Relaxed point defects in ZnO (P63mc)

Each is one defect in a periodic cell, named by the atoms that it adds and removes. Nearby atoms may have rearranged, and its site needn't be the most stable one. Unless it was free, the lattice is the bulk crystal's, which may come from another functional.

Ni in place of one Zn atom (NiO36Zn35, atomic moments summing to 1.9 μB), relaxed in r2SCAN:
72
Lattice="9.7045 0 0 4.8523 8.4044 0 0 0 10.4244" pbc="T T T"
Zn 3.23 1.865 0
Zn 6.468 7.482 0.002
Zn 12.966 7.471 0.014
O 9.692 1.836 1.937
O 3.228 1.859 1.977
O 6.465 1.86 1.974
O 4.859 4.662 1.972
O 8.093 4.66 1.969
O 11.321 4.656 1.973
O 6.47 7.458 1.977
O 9.703 7.465 1.975
O 12.934 7.45 1.989
Zn 1.606 0.924 2.596
Zn 4.844 0.927 2.609
Zn 8.076 0.917 2.602
Zn 3.24 3.728 2.603
Zn 6.473 3.726 2.605
Zn 9.705 3.705 2.586
Zn 4.854 6.527 2.612
Zn 8.087 6.528 2.603
Zn 11.309 6.521 2.612
O 1.619 0.936 4.576
O 4.854 0.936 4.586
O 8.092 0.933 4.581
O 3.246 3.734 4.58
O 6.478 3.732 4.581
O 9.713 3.731 4.568
O 4.859 6.537 4.587
O 8.092 6.538 4.58
O 11.325 6.535 4.586
Zn 3.235 1.867 5.212
Zn 6.476 1.865 5.214
Zn 9.708 1.866 5.21
Zn 4.862 4.669 5.21
Zn 8.097 4.67 5.202
Zn 11.331 4.666 5.206
Zn 6.477 7.475 5.21
Zn 9.709 7.472 5.21
Zn 12.945 7.47 5.211
O 3.233 1.864 7.195
O 6.482 1.86 7.194
O 9.706 1.873 7.189
O 4.864 4.666 7.188
O 8.088 4.676 7.179
O 11.336 4.67 7.182
O 6.475 7.479 7.189
O 9.713 7.47 7.188
O 12.949 7.472 7.189
Zn 1.612 0.937 7.837
Zn 4.857 0.932 7.818
Zn 8.099 0.929 7.833
Zn 3.243 3.733 7.82
Zn 6.479 3.73 7.816
Zn 9.708 3.747 7.797
Zn 4.86 6.534 7.817
Zn 8.091 6.541 7.817
Zn 11.331 6.536 7.819
O 1.594 0.943 9.818
O 4.859 0.945 9.796
O 8.127 0.932 9.816
O 3.25 3.734 9.796
O 6.495 3.734 9.793
O 9.712 3.808 9.77
O 4.865 6.53 9.793
O 8.09 6.567 9.792
O 11.342 6.555 9.796
Zn 6.49 1.865 10.421
Ni 9.709 1.937 10.396
Zn 4.876 4.667 10.418
Zn 8.093 4.707 10.417
Zn 11.345 4.688 10.418
Zn 9.719 7.478 10.421

Ni in place of one Zn atom (NiO36Zn35, charge +2), loosely relaxed in r2SCAN:
72
Lattice="9.7045 0 0 4.8523 8.4044 0 0 0 10.4244" pbc="T T T"
Zn 8.016 4.71 0.017
Zn 11.328 4.69 0.005
Zn 9.706 7.472 -0.001
O 9.703 1.915 1.779
O 3.224 1.863 1.95
O 6.481 1.871 1.953
O 4.84 4.661 1.963
O 8.073 4.685 1.975
O 11.319 4.678 1.962
O 6.459 7.473 1.956
O 9.708 7.479 1.969
O 12.948 7.49 1.953
Zn 1.613 0.928 2.565
Zn 4.854 0.939 2.605
Zn 8.085 0.942 2.582
Zn 3.227 3.731 2.612
Zn 6.457 3.738 2.614
Zn 9.692 3.776 2.597
Zn 4.845 6.525 2.604
Zn 8.088 6.556 2.614
Zn 11.325 6.552 2.612
O 1.605 0.942 4.526
O 8.107 0.944 4.542
O 4.856 0.945 4.58
O 3.227 3.731 4.585
O 6.476 3.734 4.586
O 9.707 3.727 4.552
O 4.855 6.539 4.576
O 8.092 6.541 4.585
O 11.335 6.537 4.587
Zn 3.231 1.864 5.202
Zn 6.481 1.87 5.206
Zn 9.713 1.874 5.209
Zn 4.853 4.669 5.199
Zn 8.091 4.672 5.205
Zn 11.321 4.67 5.212
Zn 6.471 7.475 5.193
Zn 9.715 7.477 5.2
Zn 12.951 7.479 5.204
O 3.217 1.849 7.194
O 6.491 1.852 7.2
O 9.717 1.871 7.19
O 4.84 4.655 7.179
O 8.091 4.655 7.194
O 11.292 4.655 7.207
O 6.464 7.461 7.175
O 9.707 7.471 7.179
O 12.941 7.485 7.195
Zn 1.617 0.906 7.788
Zn 4.854 0.929 7.793
Zn 8.108 0.937 7.798
Zn 3.226 3.728 7.796
Zn 6.457 3.733 7.796
Zn 9.686 3.73 7.824
Zn 4.849 6.52 7.792
Zn 8.091 6.536 7.785
Zn 11.318 6.538 7.792
O 1.57 0.859 9.811
O 4.872 0.942 9.785
O 8.243 1.004 9.838
O 3.195 3.707 9.781
O 6.461 3.723 9.778
O 4.839 6.51 9.775
O 8.104 6.54 9.767
O 11.335 6.548 9.783
O 9.635 3.718 9.871
Zn 3.239 1.849 10.414
Zn 6.49 1.873 10.416
Ni 9.793 1.91 10.351
Zn 4.83 4.638 10.416
Zn 6.467 7.381 10.419
Zn 12.958 7.463 10.415

Ni in place of one Zn atom (NiO36Zn35, charge -2), loosely relaxed in r2SCAN:
72
Lattice="9.7045 0 0 4.8523 8.4044 0 0 0 10.4244" pbc="T T T"
Zn 3.212 1.871 0.024
Zn 11.316 4.642 0.025
Zn 4.824 4.651 0.038
Zn 7.991 4.683 0.059
Zn 6.436 7.373 0.056
O 9.773 1.9 1.834
O 3.274 1.858 2.006
O 6.48 1.868 1.972
O 4.844 4.661 2.014
O 8.067 4.678 2.027
O 11.338 4.701 2.008
O 6.475 7.436 2.022
O 9.706 7.464 1.982
O 12.95 7.477 1.971
Zn 1.602 0.942 2.54
Zn 8.177 0.984 2.479
Zn 9.714 3.707 2.541
Zn 4.885 0.922 2.615
Zn 3.215 3.719 2.622
Zn 6.459 3.716 2.624
Zn 4.835 6.533 2.624
Zn 8.103 6.538 2.648
Zn 11.337 6.564 2.615
O 1.632 0.923 4.538
O 8.093 0.937 4.495
O 9.707 3.751 4.541
O 4.865 0.929 4.596
O 3.23 3.73 4.602
O 6.466 3.734 4.599
O 4.851 6.532 4.599
O 8.102 6.543 4.622
O 11.327 6.548 4.598
Zn 9.712 1.87 5.135
Zn 3.233 1.852 5.212
Zn 6.504 1.855 5.202
Zn 4.849 4.666 5.225
Zn 8.099 4.66 5.213
Zn 11.311 4.674 5.213
Zn 6.47 7.482 5.214
Zn 12.946 7.506 5.202
Zn 9.721 7.479 5.256
O 9.685 1.857 7.094
O 3.215 1.844 7.19
O 6.46 1.859 7.176
O 4.831 4.657 7.196
O 8.07 4.657 7.189
O 11.291 4.663 7.192
O 6.453 7.465 7.188
O 9.695 7.463 7.229
O 12.93 7.468 7.176
Zn 4.844 0.939 7.843
Zn 8.099 0.941 7.844
Zn 3.203 3.716 7.824
Zn 6.45 3.72 7.83
Zn 9.678 3.69 7.848
Zn 4.833 6.528 7.828
Zn 8.062 6.522 7.833
Zn 11.325 6.528 7.843
Zn 1.562 0.939 7.852
O 1.708 0.755 9.812
O 4.854 0.943 9.816
O 8.132 0.959 9.774
O 3.243 3.737 9.79
O 6.424 3.727 9.802
O 9.6 3.898 9.814
O 4.822 6.497 9.8
O 8.082 6.529 9.805
O 11.333 6.529 9.816
Ni 10.225 2.16 10.13
Zn 6.537 1.844 10.407
Zn 9.705 7.469 10.42
Zn 12.956 7.54 10.407

Ni in place of one Zn atom (NiO36Zn35, charge -1, atomic moments summing to 1.3 μB), loosely relaxed in r2SCAN:
72
Lattice="9.7045 0 0 4.8523 8.4044 0 0 0 10.4244" pbc="T T T"
Zn 3.271 1.862 0
Zn 6.492 1.888 0.002
Zn 4.835 4.668 0
Zn 8.077 4.665 0.01
Zn 6.484 7.43 0.017
O 9.687 1.898 1.934
O 3.237 1.858 1.976
O 6.467 1.868 1.977
O 4.839 4.661 1.977
O 8.072 4.671 1.986
O 11.32 4.672 1.975
O 6.468 7.459 1.991
O 9.709 7.465 1.976
O 12.943 7.472 1.971
Zn 1.596 0.939 2.579
Zn 4.857 0.927 2.61
Zn 8.092 0.94 2.584
Zn 3.221 3.723 2.61
Zn 6.454 3.73 2.614
Zn 9.694 3.744 2.598
Zn 4.842 6.525 2.612
Zn 8.094 6.536 2.617
Zn 11.328 6.538 2.609
O 1.615 0.934 4.559
O 4.86 0.934 4.586
O 8.101 0.938 4.566
O 3.233 3.73 4.585
O 6.471 3.735 4.588
O 9.708 3.74 4.578
O 4.853 6.531 4.585
O 8.095 6.539 4.589
O 11.331 6.539 4.586
Zn 3.235 1.86 5.203
Zn 6.484 1.865 5.208
Zn 9.714 1.874 5.212
Zn 4.852 4.665 5.213
Zn 8.091 4.671 5.212
Zn 11.325 4.673 5.213
Zn 6.472 7.473 5.2
Zn 9.713 7.472 5.215
Zn 12.948 7.479 5.211
O 3.245 1.864 7.181
O 6.481 1.869 7.186
O 9.723 1.872 7.19
O 4.842 4.664 7.19
O 8.085 4.668 7.188
O 11.319 4.676 7.191
O 6.47 7.456 7.175
O 9.708 7.469 7.192
O 12.944 7.485 7.19
Zn 1.633 0.914 7.8
Zn 4.863 0.933 7.816
Zn 8.099 0.945 7.828
Zn 3.223 3.728 7.818
Zn 6.464 3.737 7.818
Zn 9.701 3.74 7.821
Zn 4.85 6.532 7.817
Zn 8.089 6.533 7.821
Zn 11.329 6.543 7.823
O 1.699 0.869 9.772
O 4.884 0.937 9.792
O 8.123 0.993 9.807
O 3.218 3.728 9.795
O 6.458 3.749 9.792
O 9.692 3.74 9.804
O 4.852 6.535 9.794
O 8.107 6.527 9.795
O 11.346 6.556 9.8
Ni 9.81 1.875 10.379
Zn 11.316 4.685 10.423
Zn 9.717 7.474 10.423
Zn 12.962 7.515 10.418

Ni in place of one Zn atom (NiO70Zn69, charge +1, atomic moments summing to 2.9 μB), relaxed in r2SCAN:
140
Lattice="9.7045 5.6029 -5.2122 3.2348 11.2058 5.2122 11.322 -2.8015 5.2122" pbc="T T T"
O 9.704 7.469 -3.338
O 8.097 4.675 -3.243
O 11.317 4.671 -3.244
Zn 6.473 3.735 -2.613
Zn 9.708 3.723 -2.598
Zn 8.073 6.529 -2.605
Zn 11.332 6.522 -2.606
O 1.537 0.975 -0.603
O 6.473 3.739 -0.638
O 9.71 3.736 -0.624
O 12.945 3.736 -0.628
O 16.199 3.738 -0.639
O 8.099 6.543 -0.646
O 11.316 6.542 -0.646
O 14.555 6.532 -0.642
O 9.707 9.329 -0.646
O 12.94 9.338 -0.64
O 11.319 12.139 -0.643
Zn 3.239 1.877 -0.004
Zn 6.467 1.871 -0.012
Zn 9.705 1.868 0.003
Zn 12.943 1.87 0.005
Zn 4.858 4.671 -0.01
Zn 8.092 4.672 -0.002
Zn 11.329 4.673 0.003
Zn 14.567 4.666 -0.009
Zn 17.781 4.688 0.003
Zn 6.474 7.472 -0.002
Zn 9.71 7.473 0.016
Zn 12.944 7.472 -0.007
Zn 16.167 7.473 -0.015
Zn 8.094 10.275 0.003
Zn 11.326 10.273 -0.007
Zn 14.56 10.273 -0.012
Zn 12.939 13.065 -0.015
O 4.846 -0.935 1.972
O 3.219 1.865 1.963
O 6.462 1.867 1.965
O 9.709 1.863 1.988
O 12.935 1.865 1.991
O 16.179 1.869 1.967
O 1.609 4.655 1.963
O 4.847 4.666 1.964
O 8.088 4.669 1.971
O 11.323 4.673 1.977
O 14.561 4.669 1.97
O 17.801 4.674 1.971
O 6.47 7.471 1.971
O 9.704 7.47 1.983
O 12.94 7.471 1.969
O 16.175 7.471 1.967
O 19.409 7.463 1.968
O 8.09 10.271 1.977
O 11.322 10.272 1.969
O 14.559 10.274 1.97
O 17.793 10.268 1.97
O 9.706 13.077 1.97
O 12.939 13.074 1.966
O 16.172 13.076 1.97
Zn 4.847 0.933 2.592
Zn 8.077 0.937 2.588
Zn 11.321 0.932 2.583
Zn 14.566 0.939 2.597
Zn 3.237 3.735 2.6
Zn 6.468 3.736 2.591
Zn 9.703 3.739 2.596
Zn 12.944 3.743 2.6
Zn 16.175 3.736 2.6
Zn 4.852 6.534 2.591
Zn 8.083 6.534 2.605
Zn 11.327 6.541 2.608
Zn 14.557 6.54 2.6
Zn 17.782 6.546 2.615
Zn 21.02 6.55 2.608
Zn 6.472 9.335 2.596
Zn 9.711 9.34 2.608
Zn 12.942 9.34 2.6
Zn 16.174 9.34 2.603
Zn 19.404 9.338 2.607
Zn 8.096 12.139 2.6
Zn 11.325 12.138 2.6
Zn 14.558 12.14 2.603
Zn 17.784 12.134 2.602
Zn 16.173 14.935 2.607
O 9.777 -1.827 4.61
O 11.319 0.845 4.607
O 8.092 0.933 4.57
O 14.552 0.93 4.575
O 6.472 3.734 4.569
O 9.713 3.718 4.576
O 12.932 3.717 4.58
O 16.179 3.735 4.575
O 4.853 6.538 4.568
O 8.085 6.535 4.58
O 11.325 6.536 4.586
O 14.558 6.534 4.582
O 17.795 6.54 4.588
O 3.236 9.341 4.57
O 9.706 9.341 4.586
O 12.943 9.34 4.582
O 16.18 9.337 4.586
O 19.413 9.341 4.584
O 6.458 9.353 4.577
O 8.067 12.141 4.58
O 11.32 12.142 4.582
O 14.559 12.144 4.586
O 17.793 12.14 4.586
O 21.041 12.158 4.573
Ni 11.318 -0.935 5.203
Zn 9.685 1.872 5.213
Zn 12.951 1.867 5.208
Zn 8.086 4.665 5.204
Zn 11.32 4.67 5.208
Zn 14.559 4.665 5.2
Zn 6.466 7.47 5.203
Zn 9.701 7.469 5.207
Zn 12.943 7.474 5.208
Zn 16.174 7.471 5.215
Zn 4.846 10.252 5.212
Zn 8.087 10.269 5.207
Zn 11.327 10.274 5.208
Zn 14.563 10.275 5.2
Zn 17.796 10.273 5.217
Zn 21.03 10.28 5.202
Zn 19.41 13.074 5.201
Zn 22.655 13.053 5.214
O 11.318 4.663 7.185
O 14.552 4.662 7.176
O 9.698 7.467 7.186
O 12.938 7.478 7.196
O 16.172 7.476 7.2
O 11.328 10.268 7.196
O 14.557 10.273 7.19
O 17.786 10.269 7.203
Zn 12.936 3.729 7.805
Zn 11.315 6.532 7.8
Zn 14.554 6.525 7.799
Zn 9.698 9.334 7.801
Zn 12.942 9.339 7.794
Zn 16.171 9.338 7.796

Ni in place of one Zn atom (NiO36Zn35, charge +1, atomic moments summing to 2.9 μB), loosely relaxed in HSE06:
72
Lattice="9.7045 0 0 4.8523 8.4044 0 0 0 10.4244" pbc="T T T"
Zn 3.259 1.886 0.004
Zn 6.46 1.886 0.004
Zn 8.074 4.682 0.004
Zn 11.351 4.679 0.005
Zn 12.951 7.45 0.004
Zn 6.477 7.451 0.004
Zn 9.714 7.475 0.01
O 9.707 1.868 1.852
O 3.232 1.867 1.969
O 6.479 1.868 1.969
O 4.856 4.669 1.969
O 8.093 4.663 1.969
O 11.323 4.662 1.97
O 6.47 7.474 1.968
O 9.709 7.469 1.981
O 12.947 7.474 1.969
Zn 1.636 0.922 2.605
Zn 4.855 0.933 2.609
Zn 8.071 0.922 2.608
Zn 3.243 3.736 2.611
Zn 6.466 3.737 2.612
Zn 9.707 3.753 2.607
Zn 4.855 6.53 2.611
Zn 8.09 6.535 2.611
Zn 11.325 6.534 2.611
O 1.614 0.941 4.568
O 4.859 0.939 4.585
O 8.104 0.942 4.57
O 3.239 3.735 4.585
O 6.481 3.736 4.586
O 9.712 3.726 4.57
O 4.86 6.543 4.585
O 8.092 6.537 4.586
O 11.332 6.537 4.586
Zn 3.241 1.869 5.21
Zn 6.479 1.87 5.212
Zn 9.713 1.87 5.221
Zn 4.86 4.673 5.203
Zn 8.097 4.672 5.213
Zn 11.329 4.671 5.213
Zn 6.478 7.475 5.212
Zn 9.714 7.474 5.207
Zn 12.948 7.475 5.212
O 3.23 1.861 7.199
O 6.48 1.862 7.201
O 9.707 1.865 7.207
O 4.856 4.668 7.185
O 8.099 4.664 7.202
O 11.317 4.663 7.202
O 6.474 7.477 7.201
O 9.709 7.47 7.188
O 12.942 7.477 7.201
Zn 1.621 0.931 7.795
Zn 4.854 0.928 7.802
Zn 8.088 0.93 7.793
Zn 3.242 3.735 7.803
Zn 6.467 3.736 7.803
Zn 9.707 3.732 7.798
Zn 4.855 6.529 7.803
Zn 8.094 6.537 7.803
Zn 11.321 6.536 7.803
O 4.859 0.937 9.792
O 1.531 0.991 9.832
O 8.187 0.99 9.833
O 9.712 3.629 9.834
O 3.237 3.735 9.786
O 6.484 3.736 9.787
O 4.861 6.548 9.787
O 8.098 6.541 9.792
O 11.329 6.538 9.793
Ni 9.71 1.869 10.42
Zn 4.86 4.673 10.418

Ni in place of one Zn atom (NiO36Zn35, atomic moments summing to 1.9 μB), relaxed in HSE06:
72
Lattice="9.7045 0 0 4.8523 8.4044 0 0 0 10.4244" pbc="T T T"
Zn 4.858 4.658 -0.001
Zn 8.076 4.697 0.005
Zn 11.341 4.697 -0.001
Zn 6.464 7.464 0.01
Zn 12.965 7.482 0.006
O 9.706 1.861 1.931
O 3.233 1.859 1.977
O 6.472 1.857 1.978
O 4.854 4.657 1.979
O 8.088 4.664 1.982
O 11.322 4.66 1.978
O 6.47 7.457 1.987
O 9.707 7.465 1.979
O 12.942 7.458 1.982
Zn 1.606 0.927 2.587
Zn 4.851 0.929 2.604
Zn 8.097 0.927 2.586
Zn 3.236 3.726 2.602
Zn 6.471 3.724 2.602
Zn 9.704 3.718 2.595
Zn 4.852 6.524 2.608
Zn 8.09 6.531 2.607
Zn 11.321 6.527 2.604
O 1.617 0.936 4.571
O 4.858 0.935 4.584
O 8.097 0.934 4.571
O 3.243 3.732 4.582
O 6.477 3.73 4.582
O 9.711 3.73 4.577
O 4.859 6.533 4.587
O 8.093 6.54 4.585
O 11.328 6.537 4.583
Zn 3.235 1.864 5.209
Zn 6.481 1.863 5.211
Zn 9.709 1.866 5.216
Zn 4.861 4.666 5.211
Zn 8.095 4.67 5.202
Zn 11.33 4.668 5.203
Zn 6.475 7.476 5.21
Zn 9.712 7.472 5.213
Zn 12.947 7.472 5.208
O 3.234 1.863 7.191
O 6.48 1.863 7.193
O 9.71 1.879 7.2
O 4.857 4.663 7.191
O 8.086 4.677 7.181
O 11.333 4.675 7.183
O 6.471 7.473 7.189
O 9.711 7.471 7.191
O 12.949 7.475 7.187
Zn 1.618 0.93 7.827
Zn 4.856 0.934 7.815
Zn 8.097 0.931 7.829
Zn 3.238 3.731 7.815
Zn 6.476 3.732 7.814
Zn 9.707 3.756 7.806
Zn 4.856 6.532 7.814
Zn 8.089 6.542 7.815
Zn 11.331 6.541 7.815
O 1.609 0.916 9.811
O 4.864 0.944 9.795
O 8.129 0.943 9.811
O 3.234 3.73 9.795
O 6.478 3.733 9.793
O 9.703 3.811 9.784
O 4.858 6.522 9.792
O 8.091 6.557 9.794
O 11.341 6.561 9.793
Zn 3.235 1.86 10.422
Zn 6.493 1.865 10.423
Ni 9.728 1.92 10.387
Zn 9.717 7.479 10.423

Ni in place of one Zn atom (NiO36Zn35, charge +2), loosely relaxed in HSE06:
72
Lattice="9.7045 0 0 4.8523 8.4044 0 0 0 10.4244" pbc="T T T"
Zn 3.277 1.853 0.004
Zn 6.477 1.908 0.002
Zn 7.969 4.723 0.029
Zn 11.344 4.717 0.011
Zn 6.455 7.34 0.025
Zn 12.981 7.448 0.004
Zn 9.71 7.472 0.01
O 9.746 1.906 1.675
O 3.236 1.858 1.957
O 6.491 1.872 1.955
O 4.827 4.656 1.959
O 8.055 4.677 1.981
O 11.316 4.678 1.962
O 6.457 7.447 1.977
O 9.708 7.474 1.978
O 12.952 7.49 1.956
Zn 1.664 0.89 2.576
Zn 4.867 0.934 2.609
Zn 8.076 0.93 2.576
Zn 3.221 3.726 2.617
Zn 6.439 3.738 2.62
Zn 9.686 3.804 2.578
Zn 4.839 6.511 2.618
Zn 8.095 6.545 2.624
Zn 11.328 6.552 2.612
O 1.605 0.939 4.53
O 8.118 0.952 4.534
O 9.701 3.726 4.533
O 4.86 0.944 4.583
O 3.217 3.727 4.588
O 6.466 3.732 4.589
O 4.846 6.536 4.586
O 8.091 6.541 4.592
O 11.333 6.542 4.585
Zn 3.234 1.862 5.203
Zn 6.483 1.868 5.201
Zn 9.721 1.88 5.201
Zn 4.841 4.664 5.198
Zn 8.082 4.672 5.194
Zn 11.315 4.676 5.203
Zn 6.466 7.467 5.192
Zn 9.711 7.477 5.202
Zn 12.946 7.482 5.2
O 3.22 1.84 7.205
O 6.498 1.854 7.205
O 9.734 1.883 7.196
O 4.828 4.651 7.18
O 8.079 4.663 7.19
O 11.294 4.666 7.207
O 6.462 7.457 7.185
O 9.707 7.47 7.183
O 12.945 7.495 7.203
Zn 1.622 0.896 7.765
Zn 4.863 0.925 7.788
Zn 8.12 0.947 7.752
Zn 3.217 3.721 7.789
Zn 6.449 3.738 7.787
Zn 9.681 3.751 7.773
Zn 4.847 6.511 7.787
Zn 8.094 6.537 7.788
Zn 11.321 6.546 7.789
O 4.889 0.939 9.789
O 3.164 3.691 9.78
O 6.437 3.735 9.773
O 4.837 6.499 9.773
O 8.102 6.545 9.779
O 11.346 6.567 9.789
O 1.505 0.85 9.874
O 8.336 1.067 9.863
O 9.587 3.684 9.894
Ni 9.837 1.945 10.309
Zn 4.797 4.631 10.41

Ni in place of one Zn atom (NiO36Zn35, charge -2), loosely relaxed in HSE06:
72
Lattice="9.7045 0 0 4.8523 8.4044 0 0 0 10.4244" pbc="T T T"
Zn 3.225 1.86 0.011
Zn 4.82 4.648 0.022
Zn 11.315 4.661 0.011
Zn 8.005 4.674 0.054
Zn 6.436 7.39 0.053
O 9.772 1.897 1.865
O 3.27 1.863 1.997
O 6.484 1.87 1.976
O 4.85 4.664 2.003
O 8.066 4.68 2.026
O 11.341 4.695 1.998
O 6.474 7.438 2.024
O 9.708 7.468 1.984
O 12.953 7.478 1.975
Zn 1.608 0.941 2.547
Zn 8.175 0.982 2.492
Zn 9.713 3.713 2.545
Zn 4.882 0.929 2.608
Zn 3.223 3.722 2.617
Zn 6.462 3.719 2.626
Zn 4.838 6.533 2.626
Zn 8.104 6.541 2.645
Zn 11.339 6.558 2.608
O 1.629 0.922 4.545
O 8.092 0.935 4.509
O 9.705 3.747 4.546
O 4.862 0.927 4.592
O 3.229 3.73 4.599
O 6.465 3.733 4.604
O 4.85 6.531 4.603
O 8.094 6.538 4.621
O 11.324 6.547 4.592
Zn 9.711 1.869 5.146
Zn 3.231 1.853 5.209
Zn 6.498 1.854 5.204
Zn 4.846 4.664 5.226
Zn 8.099 4.657 5.216
Zn 11.309 4.672 5.209
Zn 6.467 7.481 5.219
Zn 9.714 7.474 5.243
Zn 12.943 7.5 5.205
O 9.687 1.857 7.107
O 3.223 1.844 7.183
O 6.461 1.859 7.179
O 4.833 4.657 7.197
O 8.076 4.661 7.192
O 11.297 4.669 7.185
O 6.459 7.466 7.193
O 9.697 7.464 7.217
O 12.929 7.467 7.179
Zn 1.576 0.941 7.849
Zn 4.844 0.937 7.841
Zn 8.099 0.941 7.848
Zn 3.201 3.713 7.817
Zn 6.457 3.723 7.825
Zn 9.69 3.698 7.846
Zn 4.837 6.531 7.825
Zn 8.07 6.526 7.84
Zn 11.324 6.528 7.843
O 1.693 0.778 9.818
O 4.862 0.937 9.814
O 8.104 0.944 9.776
O 3.231 3.73 9.789
O 6.429 3.733 9.8
O 9.615 3.878 9.818
O 4.83 6.499 9.799
O 8.075 6.527 9.814
O 11.333 6.542 9.815
Ni 10.182 2.141 10.127
Zn 6.53 1.853 10.408
Zn 9.701 7.465 10.418
Zn 12.959 7.531 10.408
